Relaxed surfaces of Ba2UO3N (Immm)

Miller indices refer to the conventional cell with roughly a = 4.4 Å, b = 4.5 Å, c = 13.7 Å. A slab's termination, or an adsorbate's site, needn't be the most stable one. Unless it was free, the lattice is the bulk crystal's, which may come from another functional.

A (001) slab (8 Ba, 4 N, 12 O and 4 U atoms), relaxed in r2SCAN with the first 14 atoms held:
28
Lattice="6.1782 0 0 -0.1642 6.176 0 0 0 26.9817" pbc="T T F"
O 0 0 6.705
O 3.007 3.088 6.705
Ba 3.089 0 6.88
Ba -0.082 3.088 6.88
U 0 0 8.827
N 1.504 1.544 8.808
O 4.593 1.544 8.788
U 3.007 3.088 8.827
O 1.421 4.632 8.788
N 4.511 4.632 8.808
Ba 3.089 0 10.842
Ba -0.082 3.088 10.842
O 0 0 11.04
O 3.007 3.088 11.04
O 3.089 0 13.428
O -0.082 3.088 13.428
Ba 0 0 13.626
Ba 3.007 3.088 13.626
U 3.089 0 15.644
U -0.082 3.088 15.644
O 1.504 1.544 15.688
N 4.593 1.544 15.663
N 1.421 4.632 15.663
O 4.511 4.632 15.688
Ba 0 0 17.59
Ba 3.007 3.088 17.59
O 3.089 0 17.765
O -0.082 3.088 17.765

A (001) slab with CO added as an adsorbate (8 Ba, 1 C, 4 N, 13 O and 4 U atoms), relaxed in r2SCAN with the first 14 atoms held:
30
Lattice="6.1782 0 0 -0.1642 6.176 0 0 0 26.9817" pbc="T T F"
O 0 0 6.705
O 3.007 3.088 6.705
Ba 3.089 0 6.88
Ba -0.082 3.088 6.88
U 0 0 8.827
N 1.504 1.544 8.808
O 4.593 1.544 8.788
U 3.007 3.088 8.827
O 1.421 4.632 8.788
N 4.511 4.632 8.808
Ba 3.089 0 10.842
Ba -0.082 3.088 10.842
O 0 0 11.04
O 3.007 3.088 11.04
O 0.215 2.872 13.409
O 2.816 0.198 13.494
Ba 0.071 0.074 13.64
Ba 2.93 3.039 13.628
O 4.507 4.637 15.209
U 3.108 0.007 15.635
N 4.625 1.619 15.553
U 6.078 3.103 15.572
N 1.367 4.577 15.734
O 1.48 1.559 16.015
O 3.33 5.924 17.623
Ba 2.997 3.176 17.751
Ba 0.013 0.017 17.876
O 5.552 3.35 17.977
C 0.397 3.425 18.843
O 0.82 2.301 19.246

A (001) slab with CO added as an adsorbate (8 Ba, 1 C, 4 N, 13 O and 4 U atoms), relaxed in r2SCAN with the first 14 atoms held:
30
Lattice="6.1782 0 0 -0.1642 6.176 0 0 0 26.9817" pbc="T T F"
O 0 0 6.705
O 3.007 3.088 6.705
Ba 3.089 0 6.88
Ba -0.082 3.088 6.88
U 0 0 8.827
N 1.504 1.544 8.808
O 4.593 1.544 8.788
U 3.007 3.088 8.827
O 1.421 4.632 8.788
N 4.511 4.632 8.808
Ba 3.089 0 10.842
Ba -0.082 3.088 10.842
O 0 0 11.04
O 3.007 3.088 11.04
O 0.223 2.935 13.409
O 2.796 0.165 13.492
Ba 0.063 0.046 13.641
Ba 2.919 3.037 13.627
O 4.461 4.596 15.245
N 4.657 1.574 15.489
U 3.098 0.012 15.637
U 6.069 3.1 15.572
N 1.329 4.614 15.79
O 1.507 1.6 15.994
O 3.344 5.964 17.631
Ba 2.989 3.237 17.764
Ba 0.001 0.142 17.889
O 5.571 3.029 17.987
C 0.408 2.982 18.877
O 0.77 4.102 19.325

A (001) slab (8 Ba, 4 N, 12 O and 4 U atoms), relaxed in r2SCAN with the first 14 atoms held:
28
Lattice="6.1782 0 0 -0.1642 6.176 0 0 0 26.9817" pbc="T T F"
O 0 0 6.705
O 3.007 3.088 6.705
Ba 3.089 0 6.88
Ba -0.082 3.088 6.88
U 0 0 8.827
N 1.504 1.544 8.808
O 4.593 1.544 8.788
U 3.007 3.088 8.827
O 1.421 4.632 8.788
N 4.511 4.632 8.808
Ba 3.089 0 10.842
Ba -0.082 3.088 10.842
O 0 0 11.04
O 3.007 3.088 11.04
O 2.829 0.251 13.444
O 0.173 2.836 13.444
Ba 0.065 0.066 13.618
Ba 2.942 3.02 13.619
O 4.514 4.637 15.263
U 6.095 3.086 15.629
U 2.923 6.174 15.629
N 4.585 1.548 15.659
N 1.424 4.626 15.657
O 1.498 1.538 16.046
Ba 3.102 3.184 17.619
Ba 5.914 6.074 17.618
O 5.742 3.43 17.711
O 3.275 5.832 17.711

A (011) slab (12 Ba, 6 N, 18 O and 6 U atoms), relaxed in r2SCAN with the first 16 atoms held:
42
Lattice="7.4616 0 0 -2.4898 8.253 0 0 0 28.4255" pbc="T T F"
O 4.247 3.532 12.109
O 3.002 7.659 12.109
Ba 6.688 2.018 12.727
Ba 5.443 6.144 12.727
O 1.593 2.732 13.533
O 0.348 6.858 13.533
N 4.213 1.271 14.213
U 3.591 3.334 14.213
N 2.968 5.398 14.213
U 2.346 7.461 14.213
O 5.589 3.937 14.893
O 4.344 8.064 14.893
Ba 1.739 0.525 15.698
Ba 0.494 4.651 15.698
O 2.934 3.136 16.317
O 1.69 7.263 16.317
O 5.79 4.015 8.215
Ba 0.414 2.497 8.788
Ba -0.794 6.441 8.77
O 2.697 3.105 9.758
O 1.401 7.113 9.814
U 4.761 3.695 9.957
U 3.467 7.795 9.981
N 5.479 1.497 10.061
N 4.207 5.924 10.087
O 0.625 0.225 10.192
O -0.705 4.246 10.824
Ba 2.983 0.905 11.455
Ba 1.74 5.019 11.559
Ba 5.441 1.65 16.867
Ba 4.199 5.764 16.97
O 0.425 2.423 17.602
O -0.905 6.444 18.233
N 2.974 0.745 18.339
N 1.703 5.171 18.365
U 1.225 7.126 18.445
U 2.421 2.973 18.469
O 3.291 7.809 18.612
O 4.485 3.564 18.668
Ba -0.693 4.172 19.637
Ba 0.514 0.228 19.655
O 1.392 2.654 20.211

A (100) slab (20 Ba, 10 N, 30 O and 10 U atoms), relaxed in r2SCAN with the first 14 atoms held:
70
Lattice="8.8526 0 0 0 13.5842 0 0 0 24.4204" pbc="T T F"
U 0 0 12.21
O 2.213 0 12.21
U 4.426 0 12.21
O 6.639 0 12.21
O 0 2.195 12.21
O 4.426 2.195 12.21
Ba 0 4.795 12.21
Ba 4.426 4.795 12.21
N 2.213 6.792 12.21
N 6.639 6.792 12.21
Ba 0 8.789 12.21
Ba 4.426 8.789 12.21
O 0 11.389 12.21
O 4.426 11.389 12.21
U 0 0 7.952
U 4.427 0 7.952
N 2.213 6.792 7.97
N 6.64 6.792 7.97
O 2.213 0 8.054
O 6.639 0 8.053
O 0 2.054 8.099
O 4.427 2.054 8.099
Ba 4.424 4.813 8.077
Ba 8.851 4.813 8.077
Ba 4.424 8.771 8.077
Ba 8.851 8.771 8.077
O 0 11.53 8.099
O 4.427 11.53 8.099
Ba 2.213 1.973 10.05
Ba 6.639 1.973 10.049
O 2.216 4.548 9.98
O 6.642 4.548 9.981
O 0 6.792 10.03
U 2.213 6.792 10.021
O 4.426 6.792 10.03
U 6.639 6.792 10.02
O 2.216 9.036 9.98
O 6.642 9.036 9.981
Ba 2.213 11.612 10.05
Ba 6.639 11.612 10.049
N 0 0 10.055
N 4.427 0 10.055
N 0 0 14.365
N 4.426 0 14.365
Ba 2.213 1.973 14.371
Ba 6.639 1.973 14.371
O 2.211 4.548 14.44
O 6.637 4.548 14.44
O 0 6.792 14.39
U 2.213 6.792 14.4
O 4.426 6.792 14.391
U 6.639 6.792 14.4
O 2.211 9.036 14.44
O 6.637 9.036 14.44
Ba 2.213 11.612 14.371
Ba 6.639 11.612 14.371
O 0 2.054 16.321
O 4.426 2.054 16.321
Ba 0.002 4.813 16.344
Ba 4.428 4.813 16.344
Ba 0.002 8.771 16.344
Ba 4.428 8.771 16.344
O 0 11.53 16.321
O 4.426 11.53 16.321
O 2.213 0 16.367
O 6.64 0 16.367
U 0 0 16.469
U 4.426 0 16.469
N 2.212 6.792 16.451
N 6.639 6.792 16.451

A (211) slab (24 Ba, 12 N, 36 O and 12 U atoms, net moment 3.9 μB), relaxed in r2SCAN with the first 30 atoms held:
84
Lattice="7.4616 0 0 0.2797 18.1068 0 0 0 27.3094" pbc="T T F"
O 1.969 5.65 11.736
O 5.84 14.704 11.736
Ba 1.852 0.346 12.018
Ba 5.722 9.4 12.018
O 0.628 8.388 12.386
O 4.499 17.441 12.386
N 0.69 3.007 12.696
U 2.626 7.534 12.696
N 4.561 12.06 12.696
U 6.496 16.587 12.696
O 4.624 6.679 13.005
O 1.033 15.733 13.005
Ba 6.991 5.667 13.373
Ba 3.4 14.721 13.373
O 6.873 0.364 13.655
O 3.282 9.417 13.655
Ba 3.165 4.113 13.937
Ba 7.035 13.167 13.937
O 5.532 3.101 14.304
O 1.941 12.155 14.304
U 0.068 2.247 14.614
N 2.003 6.774 14.614
U 3.939 11.3 14.614
N 5.874 15.827 14.614
O 2.066 1.393 14.924
O 5.936 10.446 14.924
Ba 4.433 0.381 15.291
Ba 0.842 9.434 15.291
O 0.724 4.13 15.573
O 4.595 13.184 15.573
O 7.042 16.325 8.234
Ba 6.9 10.934 8.514
Ba 3.073 1.901 8.554
O 1.716 9.708 8.816
U 7.332 0.009 8.86
O 5.293 0.667 8.928
U 3.71 9.116 8.88
O 5.739 8.57 9.034
N 1.969 4.576 9.077
O 2.235 17.577 9.127
N 5.766 13.396 9.175
Ba 4.633 16.22 9.483
Ba 0.638 7.077 9.64
O 0.496 1.818 9.746
O 4.292 10.856 9.908
Ba 0.712 14.783 10.078
Ba 4.304 5.543 10.244
U 1.206 3.796 10.721
O 6.761 4.985 10.714
N 3.253 8.138 10.673
U 5.054 12.81 10.808
O 3.143 13.859 10.77
N 7.209 17.345 10.853
O 3.275 2.746 10.985
O 7.029 11.646 11.025
Ba 5.654 1.836 11.483
Ba 2.002 10.919 11.522
Ba 4.502 7.944 15.826
Ba 0.972 16.968 15.787
O 6.88 7.035 16.325
O 3.406 16.242 16.284
N 3.226 10.542 16.456
O 7.292 14.028 16.539
U 5.381 15.077 16.502
N 6.903 1.643 16.637
O 3.394 4.795 16.595
U 1.488 5.985 16.588
Ba 5.851 4.237 17.065
Ba 2.261 13.104 17.231
O 6.143 17.032 17.401
O 2.197 7.963 17.564
Ba 2.055 2.704 17.67
Ba 5.802 11.668 17.827
N 4.669 14.492 18.134
N 0.725 5.205 18.233
O 0.738 10.311 18.182
O 4.417 1.211 18.275
U 6.445 0.665 18.43
O 4.862 9.114 18.381
U 2.824 9.772 18.449
O 0.978 0.073 18.493
Ba 7.082 7.879 18.756
Ba 3.535 16.953 18.795
O 3.393 11.562 19.076

A (011) slab (12 Ba, 6 N, 18 O and 6 U atoms, net moment 0.3 μB), relaxed in r2SCAN with the first 18 atoms held:
42
Lattice="7.4616 0 0 -2.4898 8.253 0 0 0 27.8069" pbc="T T F"
Ba 3.052 0.921 11.49
Ba 1.807 5.047 11.49
O 4.247 3.532 12.109
O 3.002 7.659 12.109
Ba 6.688 2.018 12.727
Ba 5.443 6.144 12.727
O 1.593 2.732 13.533
O 0.348 6.858 13.533
N 4.213 1.271 14.213
U 3.591 3.334 14.213
N 2.968 5.398 14.213
U 2.346 7.461 14.213
O 5.589 3.937 14.893
O 4.344 8.064 14.893
Ba 1.739 0.525 15.698
Ba 0.494 4.651 15.698
O 2.934 3.136 16.317
O 1.69 7.263 16.317
O 4.677 8.163 8.249
O 5.992 4.059 8.265
Ba 0.454 2.386 8.686
Ba -0.8 6.513 8.68
O 2.815 3.095 9.743
O 1.59 7.238 9.715
U 4.861 3.717 9.976
U 3.608 7.842 9.972
N 5.543 1.719 10.082
N 4.321 5.759 10.076
O 0.537 0.157 10.888
O -0.694 4.298 10.936
Ba 5.477 1.652 16.854
Ba 4.232 5.779 16.854
O 0.424 2.379 18.076
O -0.821 6.505 18.076
N 3.044 0.918 18.383
U 2.547 3.019 18.447
N 1.799 5.045 18.383
U 1.302 7.146 18.447
O 4.612 3.643 18.543
O 3.367 7.77 18.543
Ba 0.538 0.162 19.575
Ba -0.707 4.288 19.575

A (121) slab (24 Ba, 12 N, 36 O and 12 U atoms, net moment 4 μB), relaxed in r2SCAN with the first 30 atoms held:
84
Lattice="7.4616 0 0 -0.1438 17.8262 0 0 0 27.4905" pbc="T T F"
N 4.213 5.095 11.797
N 0.411 14.008 11.797
Ba 0.471 1.414 12.083
Ba 4.13 10.327 12.083
O 2.838 2.424 12.456
O 6.497 11.337 12.456
U 4.836 3.276 12.771
O 2.934 7.733 12.771
U 1.033 12.189 12.771
O 6.593 16.646 12.771
O 6.834 4.128 13.086
O 3.031 13.041 13.086
Ba 1.739 5.138 13.459
Ba 5.398 14.051 13.459
N 5.458 1.457 13.745
N 1.656 10.37 13.745
Ba 5.375 6.689 14.032
Ba 1.572 15.602 14.032
O 0.28 7.699 14.405
O 3.939 16.612 14.405
O 4.179 4.095 14.719
U 2.278 8.552 14.719
O 0.377 13.008 14.719
U 5.937 17.465 14.719
O 0.617 0.491 15.034
O 4.276 9.404 15.034
Ba 2.984 1.501 15.407
Ba 6.643 10.414 15.407
N 2.9 6.733 15.694
N 6.559 15.646 15.694
N 5.478 3.197 8.217
Ba 5.373 8.728 8.606
Ba 1.594 17.73 8.592
U 6 1.583 8.897
O 0.164 10.063 8.924
U 2.206 10.51 8.902
O 4.437 6.285 9.055
O 4.193 11.23 9.102
O 0.494 14.928 9.074
O 3.88 1.006 9.157
O 0.677 2.188 9.208
Ba 3.018 3.552 9.507
Ba 6.566 12.492 9.695
N 6.432 17.697 9.727
N 2.803 8.83 9.888
Ba 6.582 4.965 10.085
Ba 2.767 14.066 10.272
O 1.75 11.571 10.698
O 1.503 5.977 10.751
U 3.488 6.893 10.794
O 5.202 14.781 10.774
U 7.132 15.789 10.77
O 5.668 2.426 10.91
O 5.455 8.041 11.12
O 1.675 16.758 11.052
Ba 0.45 8.704 11.597
Ba 4.095 17.753 11.579
Ba 6.664 3.123 15.893
Ba 2.875 11.901 15.912
O 1.659 3.787 16.37
O 5.295 12.896 16.438
O 1.446 9.401 16.581
U 3.626 4.935 16.696
O 5.611 5.851 16.739
U 7.3 13.865 16.72
O 1.768 14.873 16.716
O 5.364 0.257 16.793
Ba 4.203 15.588 17.218
Ba 0.532 6.862 17.406
N 4.31 2.997 17.603
N 0.538 11.956 17.763
Ba 0.404 17.162 17.796
Ba 4.096 8.276 17.984
O 6.436 9.64 18.283
O 3.234 10.821 18.334
O 2.921 0.597 18.388
O 2.677 5.543 18.436
O 6.476 14.725 18.417
U 4.908 1.318 18.589
O 6.95 1.764 18.566
U 1.113 10.244 18.594
Ba 1.741 3.1 18.884
Ba 5.376 11.924 18.898
N 1.636 8.631 19.274

A (101) slab (12 Ba, 6 N, 18 O and 6 U atoms, net moment 0.9 μB), relaxed in r2SCAN with the first 14 atoms held:
42
Lattice="7.4616 0 0 2.6257 8.4542 0 0 0 27.3386" pbc="T T F"
O 1.729 1.78 12.008
O 3.042 6.008 12.008
U 3.727 1.16 12.672
O 4.383 3.274 12.672
U 5.04 5.387 12.672
O 5.696 7.501 12.672
O 5.725 0.539 13.336
O 7.038 4.767 13.336
Ba 1.943 4.031 14.122
Ba 3.256 8.258 14.122
N 3.104 1.353 14.726
N 4.417 5.58 14.726
Ba 5.579 2.902 15.33
Ba 6.891 7.129 15.33
O 3.231 1.315 8.225
O 4.542 5.542 8.228
U 5.036 0.753 8.663
U 6.347 4.981 8.664
O 5.635 2.887 8.82
O 6.947 7.11 8.821
O 6.785 0.211 9.491
O 8.094 4.438 9.495
Ba 3.157 3.652 9.785
Ba 4.472 7.885 9.785
N 4.347 0.968 10.744
N 5.653 5.196 10.753
Ba 6.838 2.512 11.253
Ba 8.149 6.738 11.256
O 9.162 5.989 16.088
O 8.018 2.507 16.199
O 4.077 8.014 16.698
U 2.522 1.542 16.812
U 3.779 5.784 16.805
O 3.547 3.543 17.06
O 4.42 0.429 17.44
O 5.916 5.667 17.479
Ba 8.098 4.456 17.961
Ba 6.925 0.211 18.284
N 1.969 1.664 18.765
N 3.153 6.018 18.759
Ba 5.569 7.562 19.237
Ba 3.698 3.513 19.641

A (211) slab (24 Ba, 12 N, 36 O and 12 U atoms), relaxed in r2SCAN with the first 32 atoms held:
84
Lattice="7.4616 0 0 0.2797 18.1068 0 0 0 27.0274" pbc="T T F"
Ba 4.433 0.381 11.454
Ba 0.842 9.434 11.454
O 0.724 4.13 11.736
O 4.595 13.184 11.736
Ba 4.477 7.88 12.018
Ba 0.887 16.933 12.018
O 6.845 6.868 12.386
O 3.254 15.921 12.386
N 6.907 1.487 12.696
U 1.381 6.014 12.696
N 3.316 10.541 12.696
U 5.251 15.067 12.696
O 3.379 5.16 13.005
O 7.249 14.213 13.005
Ba 5.746 4.148 13.373
Ba 2.155 13.201 13.373
O 2.037 7.897 13.655
O 5.908 16.951 13.655
Ba 1.92 2.593 13.937
Ba 5.79 11.647 13.937
O 4.287 1.581 14.304
O 0.696 10.635 14.304
U 6.285 0.727 14.614
N 0.758 5.254 14.614
U 2.694 9.781 14.614
N 4.629 14.307 14.614
O 4.692 8.926 14.924
O 1.101 17.98 14.924
Ba 7.059 7.914 15.291
Ba 3.468 16.968 15.291
O 6.941 2.611 15.573
O 3.35 11.664 15.573
O 1.929 5.769 8.226
O 5.8 14.822 8.226
Ba 1.823 0.321 8.566
Ba 5.694 9.375 8.566
U 2.494 7.547 8.874
O 0.463 8.23 8.943
U 6.365 16.601 8.874
O 4.334 17.284 8.943
O 4.592 7.022 9.125
O 1.001 16.076 9.125
N 0.673 2.859 9.172
N 4.544 11.913 9.172
Ba 6.987 5.631 9.503
Ba 3.396 14.684 9.503
O 6.71 0.309 9.817
O 3.119 9.363 9.817
Ba 3.062 4.198 10.086
Ba 6.933 13.251 10.086
O 5.512 3.287 10.741
O 1.921 12.341 10.741
U 7.428 2.246 10.796
N 2.102 6.779 10.836
U 3.837 11.299 10.796
N 5.973 15.833 10.837
O 1.943 1.15 11.043
O 5.813 10.204 11.043
Ba 3.263 6.396 15.793
Ba 7.134 15.449 15.793
O 5.643 5.594 16.325
O 2.052 14.647 16.326
N 5.654 0.105 16.608
O 2.16 3.294 16.586
U 0.238 4.473 16.576
N 2.063 9.158 16.608
O 6.03 12.348 16.586
U 4.109 13.527 16.576
Ba 4.591 2.675 17.088
Ba 1 11.728 17.088
O 0.967 6.47 17.493
O 4.838 15.523 17.493
Ba 0.804 1.173 17.683
Ba 4.675 10.226 17.683
N 6.913 3.733 18.23
N 3.322 12.786 18.23
O 7.041 8.815 18.27
O 3.45 17.869 18.27
U 1.587 8.22 18.449
U 5.458 17.274 18.449
O 3.576 7.643 18.53
O 7.447 16.696 18.53
Ba 5.859 6.317 18.792
Ba 2.268 15.371 18.792

A (121) slab (24 Ba, 12 N, 36 O and 12 U atoms), relaxed in r2SCAN with the first 32 atoms held:
84
Lattice="7.4616 0 0 -0.1438 17.8262 0 0 0 27.2041" pbc="T T F"
Ba 1.739 5.138 11.51
Ba 5.398 14.051 11.51
N 5.458 1.457 11.797
N 1.656 10.37 11.797
Ba 5.375 6.689 12.083
Ba 1.572 15.602 12.083
O 0.28 7.699 12.456
O 3.939 16.612 12.456
O 4.179 4.095 12.771
U 2.278 8.552 12.771
O 0.377 13.008 12.771
U 5.937 17.465 12.771
O 0.617 0.491 13.086
O 4.276 9.404 13.086
Ba 2.984 1.501 13.459
Ba 6.643 10.414 13.459
N 2.9 6.733 13.745
N 6.559 15.646 13.745
Ba 6.62 3.052 14.032
Ba 2.817 11.965 14.032
O 1.525 4.062 14.405
O 5.184 12.975 14.405
O 5.424 0.457 14.719
U 3.523 4.914 14.719
O 1.622 9.371 14.719
U 7.182 13.827 14.719
O 5.521 5.766 15.034
O 1.718 14.679 15.034
Ba 0.426 6.776 15.407
Ba 4.085 15.689 15.407
N 4.145 3.095 15.694
N 0.343 12.008 15.694
N 2.945 8.491 8.216
N 6.604 17.404 8.216
Ba 6.652 5.162 8.606
Ba 2.85 14.075 8.606
U 3.469 6.875 8.894
U 7.128 15.788 8.894
O 5.649 2.595 9.072
O 1.356 6.286 9.143
O 1.846 11.508 9.072
O 5.015 15.199 9.143
O 5.583 7.508 9.241
O 1.78 16.421 9.241
Ba 0.475 8.81 9.494
Ba 4.134 17.723 9.494
N 4.035 5.184 9.749
N 0.232 14.097 9.749
Ba 0.379 1.33 10.067
Ba 4.038 10.243 10.067
O 2.791 2.332 10.756
U 4.749 3.249 10.778
O 6.45 11.245 10.756
U 0.946 12.162 10.778
O 3.096 7.731 10.92
O 6.755 16.644 10.92
O 6.672 4.336 11.143
O 2.869 13.249 11.143
Ba 4.099 8.32 15.851
Ba 0.296 17.233 15.851
O 2.834 0.283 16.431
O 6.493 9.197 16.431
U 4.868 1.305 16.699
O 6.815 2.321 16.746
U 1.065 10.218 16.699
O 3.012 11.234 16.746
O 2.8 5.569 16.796
O 6.459 14.482 16.796
Ba 1.772 3.054 17.204
Ba 5.43 11.967 17.204
N 1.738 8.319 17.611
N 5.396 17.232 17.611
Ba 5.45 4.595 17.796
Ba 1.647 13.508 17.796
O 3.972 2.085 18.43
O 0.343 5.915 18.377
O 0.17 10.998 18.43
O 4.002 14.828 18.377
U 2.346 6.616 18.595
O 4.402 7.049 18.575
U 6.004 15.529 18.595
O 0.599 15.962 18.575
Ba 6.637 8.377 18.905
Ba 2.834 17.29 18.905

A (132) slab (16 Ba, 8 N, 24 O and 8 U atoms, net moment 2 μB), relaxed in r2SCAN with the first 22 atoms held:
56
Lattice="7.4616 0 0 2.414 12.701 0 0 0 27.302" pbc="T T F"
U 2.346 9.828 11.6
Ba 6.688 4.2 12.002
O 4.344 10.622 12.042
O 5.492 1.531 12.284
N 2.968 7.882 12.284
O 1.593 5.141 12.525
Ba 6.711 11.563 12.565
U 3.591 5.935 12.967
Ba 0.471 0.307 13.369
O 5.589 6.729 13.409
N 4.213 3.988 13.651
O 9.151 10.339 13.651
O 2.838 1.248 13.893
Ba 7.956 7.67 13.933
U 4.836 2.042 14.335
Ba 4.13 9.115 14.737
O 6.834 2.836 14.777
N 5.458 0.095 15.018
O 2.934 6.445 15.018
Ba 1.739 3.776 15.3
O 6.497 10.055 15.26
U 8.495 10.849 15.702
Ba 8.015 3.322 8.295
O 2.739 4.488 8.81
U 4.791 4.844 8.893
O 6.787 5.509 9.204
Ba 4.126 11.907 9.517
N 5.376 2.974 9.622
O 3.206 9.255 9.745
Ba 1.711 6.833 9.987
U 5.953 0.958 10.211
O 3.893 0.289 10.28
O 0.599 1.795 10.323
O 4.354 5.609 10.809
Ba 5.397 8.176 10.845
N 9.175 11.877 10.903
Ba 2.992 2.669 11.317
O 7.839 8.857 11.323
O 3.009 11.716 15.863
Ba 5.421 5.265 16.07
N 9.035 8.938 16.239
O 4.011 2.554 16.27
O 7.939 6.01 16.507
Ba 5.441 12.64 16.722
U 2.388 7.026 17.127
O 4.432 7.733 17.11
Ba 6.608 1.28 17.544
O 7.675 11.282 17.531
N 3.054 4.923 17.823
O 1.52 2.528 17.933
Ba 6.771 8.768 17.92
O 5.739 3.721 18.242
U 3.628 3.116 18.395
N 4.141 1.41 18.821
O 8.748 7.314 18.841
Ba 7.904 4.77 18.931

A (312) slab (16 Ba, 8 N, 24 O and 8 U atoms, net moment 0.7 μB), relaxed in r2SCAN with the first 21 atoms held:
56
Lattice="7.4616 0 0 -2.278 12.9629 0 0 0 26.5567" pbc="T T F"
U 6.285 2.138 11.525
Ba 3.233 7.893 11.919
O 0.821 1.34 11.958
O -0.521 4.143 12.195
N 2.071 10.625 12.195
O 5.6 6.947 12.432
Ba 3.188 0.393 12.471
U 0.136 6.148 12.865
O 2.134 5.349 13.298
Ba 4.545 11.902 13.259
N 5.662 1.671 13.535
O 0.792 8.152 13.535
Ba 4.501 4.402 13.811
O -0.549 10.956 13.772
U 1.449 10.157 14.205
Ba 0.675 2.949 14.599
O 3.447 9.358 14.638
N -0.487 5.68 14.874
O 2.105 12.161 14.874
O 3.042 2.002 15.111
Ba 5.814 8.411 15.15
Ba 4.498 8.923 8.275
O 0.741 5.241 8.455
N 3.422 11.672 8.48
Ba 4.589 1.199 8.672
U 1.296 7.1 8.844
O -0.76 7.754 8.786
O 3.403 6.651 9.161
O 1.89 9.047 9.451
Ba -1.716 12.83 9.519
N 6.851 2.368 9.618
Ba 5.795 5.36 9.724
O 0.819 12.39 9.915
U 2.635 11.101 10.188
Ba 1.782 3.878 10.542
O 4.646 10.058 10.589
O 4.191 2.768 10.916
N 0.855 6.632 10.9
O 5.767 0.032 11.009
Ba -0.422 9.237 11.202
U 5.109 1.168 15.543
O 7.038 0.215 15.684
Ba 2.06 6.963 16.079
O 5.769 3.225 16.179
N 0.828 9.81 16.211
Ba -0.337 12.391 16.316
O 4.399 5.646 16.467
U 6.472 5.185 16.859
O 1.021 4.474 16.982
N 4.415 0.727 17.252
Ba 3.306 10.897 17.261
O -0.388 7.262 17.367
Ba 3.287 3.367 17.498
O -1.661 10.12 17.518
U 0.084 9.214 18.164
O 1.985 8.855 18.515

A (312) slab (16 Ba, 8 N, 24 O and 8 U atoms, net moment 3 μB), relaxed in r2SCAN with the first 22 atoms held:
56
Lattice="7.4616 0 0 -2.278 12.9629 0 0 0 27.0696" pbc="T T F"
U 0.068 3.074 11.525
Ba 4.477 8.828 11.919
O 2.066 2.275 11.958
O 0.724 5.078 12.195
N 3.316 11.56 12.195
O -0.617 7.882 12.432
Ba 4.433 1.328 12.471
U 1.381 7.083 12.865
O 3.379 6.284 13.298
Ba -1.671 12.838 13.259
N 6.907 2.606 13.535
O 2.037 9.088 13.535
Ba 5.746 5.338 13.811
O 0.696 11.891 13.772
U 2.694 11.092 14.205
Ba 1.92 3.884 14.599
O 4.692 10.293 14.638
O 5.628 0.134 14.874
N 0.758 6.615 14.874
O 4.287 2.937 15.111
Ba -0.403 9.347 15.15
U 6.285 2.138 15.544
Ba 5.745 9.594 8.165
O 1.98 6.161 8.528
O 0.447 8.692 8.845
U 2.519 8.034 8.875
O 4.644 7.563 9.261
Ba 1.794 0.902 9.45
O 3.162 10.068 9.462
Ba -0.439 6.158 9.736
N 0.75 3.446 9.808
O -1.642 11.32 10.149
O 1.751 12.854 10.133
U 3.742 12.082 10.169
Ba 3.126 4.874 10.564
O 6.935 0.957 10.887
N 2.126 7.624 10.942
Ba 0.788 10.271 11.118
O 5.599 4.062 11.273
O 0.787 1.052 15.747
Ba 3.301 7.831 15.871
O -0.665 4.276 16.088
Ba 3.23 0.461 16.332
N 2.07 10.832 16.28
O 5.778 7.336 16.411
O 2.333 5.378 16.911
U 0.28 6.13 16.87
Ba 4.654 11.997 17.15
N 5.595 1.638 17.298
O 0.989 8.242 17.474
Ba 4.69 4.273 17.738
O -0.428 10.693 17.917
U 1.584 10.119 18.196
O 3.58 9.611 18.385
N -0.6 5.871 18.51
Ba 5.855 8.37 18.779
